Relaxed structures: CrRh on amorphous ZrO2

The learned potential PET-MAD made the oxide and the electrode by melting and quenching. DFT then relaxed the atoms toward forces of 0.1 eV/Å.

A periodic stack of oxide and electrode (Cr48O84Rh47Zr42), relaxed in r2SCAN:
221
Lattice="10.5 0 0 0 10.5 0 0 0 26.516" pbc="T T T"
Zr 1.859 7.75 0.2
Zr 2.018 2.306 0.252
Zr 9.499 10.35 0.269
O 0.24 8.822 0.419
Zr 7.434 2.627 0.496
Zr 9.666 5.341 0.678
O 3.237 3.785 0.87
O 3.541 6.302 1.111
O 5.621 9.335 1.117
O 3.261 0.944 1.233
O 0.881 6.229 1.199
O 0.612 0.982 1.256
O 0.709 3.677 1.438
O 6.155 6.801 1.402
O 2.895 8.816 1.533
O 5.949 1.454 1.564
O 5.927 4.078 1.635
O 8.329 9.029 1.659
O 8.49 1.124 1.801
O 8.596 3.906 1.791
O 8.917 6.403 2.241
Zr 2.243 5.01 2.264
Zr 4.506 7.746 2.373
Zr 6.91 10.243 2.544
Zr 2.078 0.013 2.637
Zr 9.986 2.325 2.691
Zr 7.082 5.596 2.853
Zr 5.364 2.767 3.163
Zr 9.308 8.076 3.409
O 0.637 9.052 3.429
O 3.717 4.113 3.552
O 2.816 6.705 3.616
O 3.817 1.491 3.748
O 1.173 1.555 3.702
O 5.574 9.064 3.704
O 5.351 6.44 3.764
O 1.157 4.329 4.041
O 6.255 1.105 4.135
O 3.048 9.52 4.111
O 6.604 4.036 4.213
O 8.18 9.631 4.167
O 7.764 6.953 4.348
O 9.005 2.102 4.361
Zr 2.545 2.782 4.846
O 0.018 6.93 4.837
Zr 1.789 8.028 4.951
Zr 4.509 0.023 5.141
Zr 4.022 5.711 5.249
Zr 7.963 0.775 5.541
Zr 6.31 7.882 5.454
Zr 0.377 5.05 5.824
O 4.202 7.909 5.778
O 3.929 3.807 6.018
O 2.975 1.087 6.086
O 6.27 9.899 6.101
O 5.86 5.954 6.198
O 2.151 6.139 6.225
O 1.001 2.991 6.276
O 9.611 0.089 6.412
Zr 7.039 4.287 6.406
O 8.983 4.712 6.444
O 6.926 2.26 6.523
O 1.542 9.3 6.512
Zr 0.903 0.872 6.786
Rh 4.09 8.025 7.977
Rh 3.953 3.524 8.137
Cr 2.371 5.989 8.229
Rh 8.951 7.504 8.182
Cr 2.219 9.055 8.222
Rh 6.067 10.014 8.239
Rh 6.405 6.931 8.271
Rh 3.393 0.612 8.354
Cr 7.009 2.017 8.406
Rh 1.188 3.621 8.374
Rh 8.836 10.248 8.435
Cr 9.172 4.806 8.489
Rh 6.597 4.406 9.021
Rh 9.279 2.323 9.053
Cr 4.201 5.711 9.121
Rh 0.866 0.934 9.309
Cr 5.297 1.72 9.291
Rh 0.389 8.676 9.371
Rh 0.158 6.047 9.681
Cr 7.531 8.529 9.916
Cr 8.034 6.236 10.047
Cr 2.676 2.318 10.117
Cr 4.694 9.476 10.199
Rh 2.754 7.553 10.267
Rh 7.297 0.351 10.484
Cr 8.647 4.08 10.568
Cr 2.603 10.152 10.631
Rh 4.472 3.753 10.701
Rh 2.173 4.866 10.666
Cr 0.421 3.199 10.754
Rh 5.44 7.273 10.788
Cr 9.666 10.242 10.771
Rh 6.788 2.782 11.115
Cr 9.88 7.745 11.375
Rh 4.577 1.144 11.602
Cr 9.127 1.885 11.778
Rh 6.727 5.28 12.082
Cr 7.781 7.597 12.072
Cr 1.114 8.976 12.054
Rh 0.935 1.037 12.213
Cr 2.739 2.854 12.35
Rh 9.406 5.528 12.276
Rh 4.048 5.505 12.439
Rh 6.047 9.457 12.43
Cr 3.609 8.19 12.53
Rh 1.468 6.532 12.622
Cr 8.764 9.899 12.808
Cr 7.101 1.176 12.918
Cr 3.105 10.229 13.024
Cr 5.276 3.315 13.109
Rh 0.343 3.453 13.273
Cr 5.685 7.093 13.377
Rh 7.966 3.497 13.51
Cr 9.938 7.835 13.752
Rh 4.738 1.274 14.236
Cr 9.393 1.406 14.151
Cr 7.901 6.011 14.342
Cr 0.738 10.023 14.279
Cr 7.451 8.226 14.36
Rh 2.072 1.76 14.494
Rh 2.935 4.236 14.54
Cr 1.962 8.322 14.475
Cr 5.592 4.834 14.657
Rh 10.487 5.603 14.738
Cr 6.913 0.11 14.79
Rh 3.688 6.676 14.757
Rh 4.798 9.142 14.777
Cr 6.878 2.43 15.404
Cr 9.416 3.219 15.522
Rh 9.158 9.726 15.456
Cr 2.867 10.356 15.791
Cr 4.667 2.99 15.964
Cr 1.156 3.413 16.053
Rh 5.976 6.921 16.142
Cr 1.754 6.099 16.349
Rh 0.421 0.95 16.421
Rh 8.877 7.171 16.355
Rh 7.431 4.649 16.481
Cr 6.918 9.046 16.642
Rh 5.25 0.584 16.728
Rh 0.826 8.583 16.677
Cr 8.323 1.249 16.815
Rh 4.039 5.13 16.829
Cr 3.56 8.121 16.799
Cr 9.923 5.022 17.031
Rh 2.825 2.008 17.239
Cr 8.783 9.422 17.841
Cr 2.501 9.807 17.872
Rh 9.83 2.799 18.035
Rh 1.66 4.459 18.168
Cr 0.026 6.647 18.244
Cr 2.274 7.057 18.276
Rh 5.146 8.845 18.329
Cr 7.108 0.24 18.36
Rh 7.525 7.585 18.573
O 2.304 10.399 19.701
Zr 2.09 1.927 19.791
O 10.141 6.346 20.003
O 6.981 0.8 20.103
O 2.851 6.959 20.09
O 0.066 2.249 20.216
O 2.07 4.055 20.337
O 8.582 3.861 20.479
O 6.914 6.74 20.526
O 5.064 4.587 20.605
O 5.004 9.409 20.719
Zr 8.553 1.844 20.8
Zr 2.974 8.859 20.804
Zr 0.078 4.474 20.853
Zr 6.941 4.839 21.215
O 3.531 1.744 21.3
Zr 3.434 5.362 21.259
Zr 5.439 0.903 21.547
O 1.019 8.901 21.576
Zr 9.987 7.54 21.666
O 8.383 8.73 21.656
O 6.728 2.599 21.847
Zr 6.335 8.18 21.806
O 1.148 6.031 22.167
O 8.927 5.85 22.396
O 4.476 7.1 22.36
O 9.027 0.965 22.601
O 0.223 3.633 22.706
O 6.523 10.083 22.732
O 3.202 9.357 22.82
O 2.978 4.267 22.946
O 1.37 1.157 23.096
O 6.437 5.021 23.155
O 4.925 1.636 23.385
Zr 3.019 2.28 23.471
Zr 1.223 9.698 23.529
O 10.071 8.35 23.623
Zr 8.405 9.638 23.619
O 8.345 3.384 23.871
Zr 1.287 5.071 23.936
O 7.207 7.715 23.861
Zr 6.276 3.077 23.992
Zr 9.982 2.213 24.073
Zr 3.917 7.875 24.217
Zr 8.12 5.65 24.256
O 10.167 0.135 24.774
O 1.4 3.101 24.946
O 4.531 3.759 24.964
O 2.464 6.443 24.963
O 10.09 5.202 25.134
O 2.287 8.936 25.102
O 5.048 9.275 25.186
O 3.201 1.288 25.326
O 5.234 6.706 25.422
O 6.334 1.62 25.576
O 7.874 9.671 25.628
O 6.957 4.291 25.779
O 9.168 2.088 26.058
O 8.248 6.616 26.124
Zr 6.713 8.018 26.18
Zr 4.806 0.45 26.317
Zr 4.887 4.966 26.476

A periodic stack of oxide and electrode (Cr48O84Rh47Zr42), relaxed in r2SCAN:
221
Lattice="10.5 0 0 0 10.5 0 0 0 26.2158" pbc="T T T"
Zr 6.823 8.259 0.083
O 10.468 8.37 0.126
Zr 4.024 10.338 0.144
Zr 0.593 10.371 0.107
Zr 7.936 1.599 0.176
Zr 3.649 3.18 0.603
O 7.242 10.257 0.771
O 7.52 3.608 0.87
O 9.724 2.169 0.999
O 4.989 8.749 1.009
O 10.175 4.762 1.07
O 6.2 6.484 1.242
O 1.838 2.471 1.297
Zr 9.656 6.717 1.37
O 4.698 1.421 1.543
O 2.671 7.167 1.502
O 2.386 10.351 1.577
O 8.172 8.168 1.801
O 4.098 4.67 1.929
O 10.466 10.378 2.141
Zr 4.488 6.966 2.218
O 7.729 1.541 2.502
Zr 8.864 3.614 2.478
Zr 1.847 8.611 2.595
Zr 8.387 9.982 2.606
Zr 1.425 1.427 3.006
O 8.794 5.72 3.001
O 0.138 7.576 3.008
Zr 5.734 1.238 3.393
O 0.023 2.857 3.442
O 3.737 8.389 3.542
O 2.921 2.536 3.845
O 5.816 3.19 3.844
O 6.701 9.931 3.764
Zr 3.959 4.307 3.94
O 5.196 6.073 4.094
O 2.492 5.582 4.328
O 1.735 9.759 4.288
O 8.334 3.514 4.495
Zr 9.406 6.947 4.601
O 9.19 9.522 4.605
O 4.226 0.64 4.869
O 1.001 1.398 5.197
O 7.622 7.453 5.348
O 10.217 5.292 5.437
Zr 3.615 9.283 5.408
O 6.697 1.326 5.502
Zr 10.155 3.041 5.509
Zr 6.774 3.292 5.753
O 0.512 7.771 5.822
Zr 7.5 9.991 5.832
O 4.373 3.491 5.915
Zr 5.775 6.854 5.874
Zr 0.314 10.001 5.909
Zr 2.915 1.934 6.025
O 1.603 3.66 6.119
Zr 1.607 5.879 6.055
O 3.58 7.219 6.185
O 5.62 9.008 6.191
O 9.286 1.084 6.366
O 2.395 10.349 6.688
O 6.148 5.061 6.769
O 8.648 3.523 6.973
Cr 4.46 4.223 7.679
Cr 3.351 7.511 8.047
Rh 0.404 7.845 8.048
Cr 8.806 1.99 8.125
Rh 8.447 9.022 8.195
Cr 5.615 9.092 8.201
Rh 1.846 3.998 8.257
Cr 9.567 4.34 8.446
Cr 2.746 9.494 8.404
Rh 10.406 0.204 8.528
Rh 5.882 6.305 8.749
Cr 4.142 2.713 8.844
Rh 6.638 1.516 8.903
Rh 8.615 6.428 9.015
Cr 4.638 0.188 9.199
Cr 0.982 5.865 9.273
Rh 2.163 1.412 9.459
Cr 10.399 2.622 9.521
Rh 3.563 5.559 9.644
Cr 4.447 8.093 9.936
Cr 8.285 0.162 10.087
Rh 5.608 3.884 10.206
Rh 1.913 7.893 10.21
Rh 6.958 8.361 10.196
Rh 8.109 3.673 10.327
Cr 0.734 10.043 10.554
Cr 2.397 3.485 10.743
Rh 9.579 8.271 10.661
Rh 10.17 5.025 10.884
Cr 2.967 10.056 11.061
Cr 5.499 6.248 11.258
Cr 4.066 1.864 11.385
Rh 5.304 10.038 11.498
Rh 6.71 1.817 11.588
Rh 7.932 6.23 11.619
Rh 9.605 1.675 11.659
Rh 2.024 5.729 11.764
Cr 1.677 1.323 12.038
Cr 7.956 9.91 12.072
Rh 3.635 7.725 12.263
Rh 4.07 4.207 12.411
Cr 6.496 4.384 12.42
Rh 0.809 3.564 12.644
Rh 0.811 7.808 12.566
Cr 10.092 10.014 12.708
Rh 6.404 7.997 12.876
Cr 2.013 9.802 13.168
Rh 8.805 4.047 13.25
Cr 3.912 0.636 13.424
Cr 8.934 8.011 13.527
Cr 8.125 1.668 13.69
Cr 5.471 2.394 13.687
Cr 2.841 2.534 13.844
Cr 10.355 5.994 13.917
Rh 6.324 10.413 13.903
Cr 7.697 6.194 14.046
Rh 5.166 6.035 14.129
Rh 0.276 1.386 14.196
Rh 2.438 5.214 14.301
Rh 4.111 8.764 14.55
Cr 8.779 10.226 14.723
Cr 6.696 3.937 14.829
Cr 0.581 3.721 15.113
Rh 0.57 8.598 15.075
Rh 2.385 0.295 15.388
Cr 6.707 8.285 15.383
Cr 9.024 2.639 15.587
Cr 2.615 7.086 15.6
Cr 4.594 2.344 15.716
Cr 6.912 1.518 15.846
Cr 8.878 5.002 15.762
Cr 8.82 7.638 15.876
Cr 0.419 5.99 16.024
Cr 5.042 0.068 16.101
Cr 4.538 5.043 16.267
Rh 2.544 3.438 16.38
Cr 6.642 5.991 16.398
Rh 0.531 1.72 16.797
Rh 4.735 7.586 16.813
Cr 10.145 9.963 16.814
Cr 6.664 3.651 17.003
Cr 2.938 9.247 16.983
Rh 7.842 10.078 17.043
Cr 0.081 4.019 17.453
Rh 1.065 7.881 17.548
Rh 2.53 5.652 17.649
Rh 3.407 1.127 17.722
Rh 8.468 2.267 17.914
Rh 7.174 7.761 17.943
Cr 5.911 1.27 17.975
Rh 8.214 5.166 18.079
Rh 4.622 3.355 18.175
Rh 5.135 9.499 18.37
Rh 1.271 10.402 18.486
Rh 5.405 5.763 18.58
O 0.773 3.886 19.238
O 2.023 6.877 19.342
O 9.194 5.866 19.73
Zr 8.172 0.046 19.808
O 6.115 0.486 19.761
O 7.957 8.561 19.879
O 8.604 2.175 20.1
O 4.957 2.761 20.233
O 2.467 9.79 20.171
O 10.283 0.195 20.336
Zr 0.605 5.691 20.302
Zr 3.7 7.784 20.274
Zr 4.08 0.62 20.591
Zr 0.204 2.35 20.552
Zr 6.964 3.391 20.684
O 4.519 6 20.921
O 2.434 2.109 21.147
Zr 8.351 7.057 21.12
O 10.389 7.594 21.094
Zr 3.639 4.015 21.285
O 10.054 4.054 21.505
O 7.408 5.202 21.525
Zr 0.882 9.303 21.491
O 4.728 9.255 21.482
O 1.947 5.121 21.775
O 2.406 7.88 21.87
O 7.771 10.472 22.06
O 5.393 3.979 22.333
O 6.62 7.691 22.274
O 7.725 2.651 22.455
O 4.87 1.127 22.552
O 0.207 1.674 22.587
O 2.332 10.2 22.843
Zr 5.814 6.015 23.019
Zr 6.156 9.624 22.975
O 9.066 6.469 23.104
Zr 8.934 4.295 23.202
O 10.139 9.479 23.217
O 3.186 3.457 23.276
Zr 2.255 1.602 23.417
Zr 8.986 0.919 23.472
O 3.829 6.457 23.638
Zr 2.961 8.401 23.799
Zr 5.521 2.563 23.865
Zr 2.087 5.32 23.893
O 7.079 4.627 24.099
O 1.309 7.21 24.234
O 0.218 4.584 24.251
Zr 9.583 7.897 24.415
O 7.704 8.86 24.479
O 4.8 9.35 24.547
O 6.885 1.225 24.566
O 9.09 2.753 24.731
O 6.002 6.786 24.921
O 1.151 1.542 25.101
O 3.894 1.576 25.123
O 9.324 0.279 25.413
O 2.337 9.556 25.453
O 5.16 3.814 25.555
O 2.323 4.265 25.678
O 8.459 6.615 25.903
Zr 0.379 3.35 25.963
Zr 6.671 5.145 26.035

A periodic stack of oxide and electrode (Cr48O84Rh47Zr42), relaxed in r2SCAN:
221
Lattice="10.5 0 0 0 10.5 0 0 0 25.9595" pbc="T T T"
Zr 2.478 5.869 0.077
Zr 7.811 2.757 0.244
O 0.567 1.247 0.39
O 6 1.799 0.639
Zr 2.142 2.556 0.721
O 6.534 4.514 0.655
O 8.449 0.93 0.945
O 4.573 6.278 0.853
O 7.923 6.833 1.019
O 2.56 7.858 1.069
O 0.551 6.227 1.208
O 6.569 9.218 1.221
Zr 4.928 3.928 1.704
O 2.589 4.393 1.713
O 9.451 9.194 1.685
O 3.471 1.461 1.795
Zr 9.328 5.386 1.761
Zr 5.389 0.348 2.122
O 8.561 3.398 2.15
Zr 10.089 0.706 2.186
O 1.127 2.209 2.676
Zr 0.621 7.91 2.702
O 4.049 9.358 2.719
Zr 4.107 7.4 2.771
Zr 7.724 8.336 2.775
O 5.666 2.508 2.918
O 1.137 9.966 2.889
O 9.373 6.97 3.085
O 6.16 7.165 3.268
O 2.199 6.691 3.429
O 6.862 10.263 3.402
O 4.584 4.918 3.484
Zr 2.567 0.922 3.593
O 10.327 4.513 3.587
Zr 1.855 4.414 3.7
O 9.194 1.236 3.905
Zr 8.648 3.219 4.224
O 3.009 2.889 4.329
O 4.506 0.779 4.369
O 7.03 4.481 4.472
O 8.509 8.855 4.57
Zr 5.176 3.024 4.809
O 4.221 7.334 4.906
O 0.596 7.998 4.931
Zr 5.995 6.108 5.093
Zr 7.641 0.152 5.21
O 7.081 2.1 5.25
O 2.111 0.47 5.578
O 2.093 5.198 5.581
Zr 2.332 7.227 5.711
O 9.977 2.833 5.914
O 7.712 6.859 5.921
O 4.788 4.759 6.201
Zr 9.428 7.988 6.207
Zr 4.217 0.079 6.337
O 6.102 9.863 6.276
O 9.462 10.216 6.372
Zr 0.455 1.099 6.553
O 4.5 2.076 6.614
O 3.21 8.81 6.974
Cr 2.93 4.672 7.211
Cr 9.354 3.603 7.485
Rh 7.92 5.585 7.532
Rh 0.388 5.918 7.767
Cr 5.31 4.667 8.034
Cr 4.658 2.788 8.284
Rh 1.376 8.476 8.379
Rh 6.643 8.998 8.354
Rh 7.266 3.032 8.471
Cr 2.866 6.134 8.53
Rh 9.186 10.055 8.511
Rh 1.243 3.433 8.551
Cr 3.869 8.668 8.697
Rh 1.126 0.771 9.005
Cr 9.521 1.986 9.226
Cr 7.195 0.784 9.251
Rh 4.762 0.237 9.373
Rh 5.205 6.811 9.365
Cr 8.281 7.056 9.437
Cr 9.569 4.537 9.466
Cr 10.348 7.143 9.751
Rh 3.012 2.101 9.925
Cr 3.618 4.514 9.899
Rh 7.102 5.056 10.084
Cr 8.056 9.075 10.448
Rh 1.332 5.307 10.497
Cr 2.651 9.722 10.488
Rh 5.573 2.791 10.615
Rh 0.211 9.386 10.554
Cr 5.874 9.006 10.803
Cr 8.101 2.819 10.934
Rh 3.175 7.439 10.887
Rh 0.242 2.981 11.175
Cr 6.563 0.644 11.398
Rh 9.146 0.65 11.625
Cr 6.924 6.852 11.729
Cr 4.065 0.845 11.764
Rh 9.262 5.233 11.825
Rh 4.732 5.183 11.875
Cr 9.202 7.624 11.93
Rh 1.457 0.834 12.074
Cr 1.071 7.33 12.06
Cr 2.835 3.157 12.168
Cr 7.011 4.312 12.519
Rh 5.036 7.797 12.715
Rh 7.616 9.298 12.92
Rh 1.146 4.784 13.004
Rh 2.648 9.185 13.013
Cr 0.05 9.261 13.005
Rh 5.121 2.833 13.209
Rh 9.201 2.917 13.309
Cr 7.277 1.509 13.485
Cr 3.007 6.373 13.469
Rh 5.187 10.313 13.577
Cr 1.191 2.51 13.94
Rh 7.957 6.545 13.916
Cr 3.146 1.294 14.011
Cr 0.036 6.664 13.989
Cr 9.301 0.563 14.11
Cr 3.319 4.143 14.256
Rh 5.345 5.828 14.48
Cr 6.875 3.863 14.848
Cr 9.116 4.58 14.857
Rh 1.148 10.488 14.894
Cr 1.407 7.916 15.005
Cr 6.58 8.136 15.022
Rh 4.092 8.351 15.032
Cr 9.313 8.698 14.96
Cr 7.211 10.284 15.246
Rh 5.413 1.662 15.584
Rh 0.939 4.681 15.713
Cr 0.148 2.282 15.842
Cr 8.102 2.23 15.882
Cr 3.465 0.066 16.044
Rh 3.076 6.182 16.005
Rh 2.696 2.574 16.18
Cr 9.726 6.736 16.206
Rh 7.261 5.757 16.457
Rh 9.425 0.226 16.581
Rh 4.866 4.278 16.585
Cr 0.356 8.816 16.833
Cr 5.406 8.977 16.915
Cr 9.3 4.185 17.033
Rh 7.996 8.344 17.046
Cr 6.764 3.13 17.336
Cr 5.26 6.982 17.266
Rh 2.737 8.478 17.345
Rh 1.607 0.457 17.537
Rh 6.883 0.484 17.485
Cr 2.748 4.519 17.722
Rh 1.042 6.449 17.719
Cr 4.342 2.101 17.898
Rh 0.835 3.085 18.06
Rh 8.949 6.043 18.514
Rh 4.195 10.329 18.486
O 5.438 6.616 19.087
O 6.964 3.41 19.186
O 7.364 10.043 19.327
O 3.083 4.897 19.473
O 1.226 7.186 19.691
O 4.665 2.52 19.779
Zr 5.146 4.711 19.771
Zr 6.598 1.366 19.961
Zr 5.882 8.423 19.993
O 0.162 3.357 20.133
O 0.252 10.155 20.074
O 7.953 7.801 20.157
Zr 2.164 8.948 20.187
Zr 1.137 5.251 20.266
Zr 8.593 3.839 20.375
O 5.064 10.468 20.482
O 8.655 1.698 20.61
O 9.549 5.674 20.704
Zr 8.902 9.683 20.701
O 3.911 8.014 20.936
Zr 0.713 1.561 21.063
O 6.929 5.09 21.098
O 2.339 0.263 21.346
O 2.436 2.758 21.467
Zr 3.981 1.435 21.563
O 4.494 5.201 21.726
O 6.367 2.398 21.769
O 7.315 10.384 21.924
Zr 8.143 6.688 22.004
O 6.342 7.825 22.024
O 1.655 8.097 22.123
O 1.784 5.362 22.218
O 9.294 8.382 22.208
O 9.962 0.609 22.496
O 8.549 3.72 22.536
Zr 3.295 6.856 22.615
Zr 6.008 4.223 22.845
Zr 7.995 1.606 22.938
O 0.608 2.803 23.084
O 4.663 0.355 23.228
O 4.357 2.895 23.176
Zr 6.032 9.318 23.348
Zr 2.533 3.747 23.383
O 9.696 6.258 23.527
Zr 0.292 8.131 23.604
O 6.86 5.716 23.87
Zr 9.906 4.281 24.047
O 4.317 8.132 23.997
O 3.606 5.4 24.216
Zr 0.515 0.967 24.341
O 6.646 2.838 24.332
O 1.688 9.777 24.268
O 7.111 0.3 24.447
O 9.177 2.181 24.63
O 1.847 7.188 24.598
O 2.447 1.822 24.658
O 7.04 8.207 24.744
O 9.786 9.54 24.751
Zr 4.853 1.661 24.9
O 1.317 4.275 25.156
Zr 3.096 8.988 25.377
Zr 6.426 6.425 25.75
O 9.048 4.5 25.811
O 3.968 3.322 25.897
Zr 8.114 9.641 25.873
O 4.411 10.357 25.906

A periodic stack of oxide and electrode (Cr48O84Rh47Zr42), relaxed in r2SCAN:
221
Lattice="10.5 0 0 0 10.5 0 0 0 26.1404" pbc="T T T"
Zr 7.013 5.663 0.349
Zr 3.652 7.297 0.416
Zr 8.766 9.072 0.378
Zr 9.892 3.989 0.481
O 2.623 0.491 0.623
O 8.616 2.23 0.728
O 1.182 2.709 0.694
O 4.831 8.998 0.675
Zr 6.523 2.284 1.017
O 1.922 8.216 1.019
O 0.798 5.192 1.129
O 10.464 10.441 1.133
O 7.379 7.666 1.169
O 5.175 6.248 1.277
O 9.857 7.827 1.644
O 5.321 0.84 1.732
O 3.348 3.777 1.779
O 6.304 4.185 1.785
O 8.531 5.275 1.858
O 7.907 10.12 1.891
Zr 1.904 9.909 2.203
Zr 1.01 6.707 2.321
Zr 5.929 9.48 2.358
Zr 9.418 1.192 2.581
O 3.138 6.76 2.624
O 9.972 3.191 2.71
Zr 1.725 2.974 2.798
Zr 4.495 5.072 2.811
Zr 8.36 7.191 3.012
O 7.458 2.039 3.074
O 0.987 1.005 3.213
O 3.724 9.604 3.3
Zr 7.74 4.071 3.412
O 6.339 7.945 3.623
O 1.339 8.513 3.743
O 1.788 4.68 3.794
O 10.26 6.421 3.894
O 5.647 3.984 4.107
O 3.124 2.183 4.184
O 6.072 0.031 4.255
O 7.769 5.796 4.43
O 8.715 8.514 4.511
O 9.305 1.043 4.633
Zr 3.352 7.739 4.556
O 4.23 5.913 4.761
Zr 4.075 0.642 4.995
Zr 7.341 1.453 5.191
O 7.936 3.431 5.431
Zr 0.046 7.989 5.372
Zr 6.829 8.732 5.534
Zr 1.018 5.014 5.647
O 1.893 6.994 5.745
O 2.271 10.351 5.743
O 4.687 8.818 5.76
O 5.39 2.084 5.87
Zr 4.645 4.081 5.929
Zr 0.548 1.02 5.975
O 0.173 3.171 6.124
O 9.936 6.205 6.445
O 10.216 9.683 6.361
O 7.516 10.381 6.4
Zr 7.957 5.204 6.513
O 2.709 4.3 6.614
O 7.396 7.24 6.726
O 5.96 5.011 7.014
Cr 4.315 9.222 7.614
Cr 2.698 10.031 7.638
Rh 4.652 1.397 7.742
Rh 2.236 2.277 7.931
Cr 10.419 3.575 8
Rh 2.173 7.356 8.141
Rh 4.907 6.666 8.21
Cr 10.352 9.606 8.226
Cr 10.473 5.645 8.265
Cr 2.188 4.755 8.418
Rh 7.609 0.111 8.521
Cr 7.389 7.211 8.626
Cr 0.647 0.857 8.915
Rh 8.445 4.593 9.178
Rh 6.62 2.504 9.289
Cr 5.97 4.923 9.482
Cr 5.5 0.102 9.589
Rh 9.219 2.013 9.677
Rh 3.952 3.445 9.747
Cr 6.723 8.508 9.724
Cr 1.359 8.958 9.819
Rh 3.157 0.74 9.904
Cr 3.501 6.001 9.912
Rh 3.835 8.535 9.92
Rh 9.357 7.234 10.016
Rh 1.117 3.279 10.218
Rh 9.262 9.807 10.394
Rh 1.115 6.146 10.477
Cr 7.408 6.246 11.043
Cr 7.414 0.629 11.057
Cr 7.309 3.809 11.339
Cr 9.766 4.452 11.296
Rh 0.849 0.669 11.407
Rh 5.326 1.961 11.461
Cr 5.297 4.823 11.527
Rh 5.288 7.343 11.675
Cr 5.249 9.881 11.729
Cr 0.465 8.481 11.8
Rh 2.764 4.622 11.85
Cr 2.732 9.591 11.916
Cr 2.873 2.006 12.025
Rh 8.963 2.118 12.226
Rh 7.511 8.777 12.214
Cr 2.46 7.338 12.268
Rh 9.228 6.778 12.663
Rh 0.866 2.954 12.974
Cr 0.795 5.736 13.151
Rh 9.521 10.149 13.236
Cr 6.817 1.909 13.426
Rh 6.829 5.874 13.394
Rh 4.266 0.658 13.537
Rh 4.605 3.445 13.48
Rh 9.115 4.377 13.574
Rh 4.188 6.139 13.737
Rh 1.601 0.22 13.91
Cr 3.33 8.709 13.976
Rh 5.725 8.334 14.129
Cr 7.131 10.486 14.13
Cr 0.407 8.367 14.234
Cr 2.511 4.424 14.264
Cr 8.422 8.103 14.658
Rh 9.401 1.873 14.79
Rh 7.042 3.665 14.921
Rh 2.459 2.35 15.207
Rh 1.962 6.652 15.152
Cr 0.459 4.062 15.273
Cr 9.341 6.138 15.297
Rh 5.049 2.026 15.685
Cr 4.8 4.707 15.744
Cr 4.715 10.053 15.785
Cr 9.095 9.884 15.878
Rh 6.759 6.468 16.048
Cr 2.352 9.105 15.986
Cr 0.727 0.676 16.108
Cr 7.325 1.173 16.053
Cr 4.256 7.31 16.074
Cr 0.235 8.015 16.415
Cr 6.67 9.1 16.42
Cr 2.792 4.745 16.59
Rh 8.904 3.747 16.751
Rh 2.985 0.707 17.181
Rh 1.081 2.923 17.345
Rh 6.299 3.548 17.415
Rh 0.059 5.713 17.353
Rh 9.366 1.337 17.556
Cr 3.857 2.978 17.652
Rh 2.34 7.14 17.733
Cr 0.627 9.846 17.736
Rh 5.694 0.669 17.824
Cr 7.96 5.576 17.793
Rh 8.771 7.966 17.783
Cr 4.336 8.938 17.795
Rh 4.821 5.704 17.971
Cr 6.11 7.768 18.182
Cr 7.878 10.127 18.29
O 0.652 4.122 19.251
O 3.368 2.729 19.502
Zr 2.565 4.599 19.642
O 7.875 5.299 19.636
O 1.036 10.085 19.61
O 3.907 9.322 19.682
O 1.905 6.874 19.804
Zr 2.959 0.716 19.952
Zr 0.072 7.862 20.025
O 4.341 5.593 20.08
O 5.894 7.589 20.068
O 7.742 0.131 20.151
O 8.588 2.567 20.326
Zr 9.538 4.383 20.317
Zr 9.847 0.703 20.464
Zr 6.015 9.574 20.6
Zr 3.707 7.484 20.654
O 5.243 0.952 20.768
Zr 6.3 5.683 20.833
O 0.725 1.964 21.231
O 9.935 6.346 21.16
Zr 6.91 2.007 21.316
O 5.954 3.805 21.404
O 9.867 9.294 21.368
O 2.674 0.228 21.836
O 2.332 4.457 21.77
O 4.632 8.781 22.043
O 9.772 3.993 22.329
O 2.349 7.547 22.283
O 7.114 8.779 22.26
O 4.934 6.287 22.486
O 8.511 0.903 22.584
O 7.533 5.614 22.622
Zr 1.099 3.214 22.791
Zr 8.836 9.334 23.189
Zr 2.884 9.367 23.194
O 6.705 2.491 23.288
Zr 9.56 5.834 23.399
Zr 2.914 5.906 23.534
Zr 6.006 4.428 23.6
O 9.874 7.744 23.75
Zr 5.785 8.075 23.736
O 1.02 5.134 23.891
O 4.041 4.204 23.972
O 4.67 9.957 24.204
O 2.093 2.293 24.401
O 1.485 10.029 24.429
Zr 8.152 1.804 24.528
O 3.706 7.668 24.5
O 10.043 2.665 24.749
O 6.067 6.266 24.826
O 7.501 8.703 24.805
O 9.336 0.028 24.954
O 6.963 3.758 25.431
O 8.976 5.403 25.364
Zr 0.771 0.971 25.525
O 6.676 0.898 25.608
O 2.936 5.595 25.704
Zr 2.994 3.552 25.805
Zr 4.536 0.408 25.926
O 4.627 2.463 25.994
